Relaxed crystal structures

ZrTiInN (P-3m1), relaxed in r2SCAN:
{"group": "P-3m1", "cell": {"a": 3.194, "c": 14.449}, "sites": [["Zr", "2d", "1/3", "2/3", 0.0893], ["Ti", "2d", "1/3", "2/3", 0.4277], ["In", "2d", "1/3", "2/3", 0.736], ["N", "1a", 0, 0, 0], ["N", "1b", 0, 0, 0.5]]}

ZrTi3In2N2 (P3m1), relaxed in r2SCAN:
{"group": "P3m1", "cell": {"a": 3.129, "c": 14.26}, "sites": [["Zr", "1a", 0, 0, 0], ["Ti", "1a", 0, 0, 0.3456], ["Ti", "1b", "1/3", "2/3", 0.4963], ["Ti", "1b", "1/3", "2/3", 0.8295], ["In", "1a", 0, 0, 0.663], ["In", "1b", "1/3", "2/3", 0.1788], ["N", "1c", "2/3", "1/3", 0.4208], ["N", "1c", "2/3", "1/3", 0.9025]]}

Zr2TiO6 (P42/mnm), relaxed in r2SCAN:
{"group": "P4_2/mnm", "cell": {"a": 4.776, "c": 9.473}, "sites": [["Zr", "4e", 0, 0, 0.3327], ["Ti", "2a", 0, 0, 0], ["O", "4f", 0.2951, 0.2951, 0], ["O", "8j", 0.3099, 0.3099, 0.3425]]}

Zr2TiO6 (Pbcn), relaxed in r2SCAN:
{"group": "Pbcn", "cell": {"a": 14.813, "b": 5.259, "c": 5.049}, "sites": [["Ti", "4c", 0, 0.1932, 0.25], ["Zr", "8d", 0.1646, 0.2609, 0.6932], ["O", "8d", 0.0871, 0.4097, 0.3811], ["O", "8d", 0.0774, 0.0787, 0.9609], ["O", "8d", 0.2489, 0.0497, 0.4473]]}

Zr2TiO6 (P21/c), relaxed in r2SCAN:
{"group": "P2_1/n", "cell": {"a": 5.615, "b": 5.105, "c": 14.604, "beta": 90.23}, "sites": [["Zr", "4e", 0.1986, 0.2542, -0.0019], ["Zr", "4e", 0.3241, 0.7677, 0.1684], ["Ti", "4e", 0.6864, 0.2667, 0.1677], ["O", "4e", 0.422, 0.4487, 0.0892], ["O", "4e", 0.6157, 0.963, 0.0939], ["O", "4e", 0.1125, 0.9223, 0.0714], ["O", "4e", 0.9049, 0.4234, 0.0836], ["O", "4e", 0.1065, 0.6163, 0.2641], ["O", "4e", 0.8733, 0.0931, 0.2555]]}
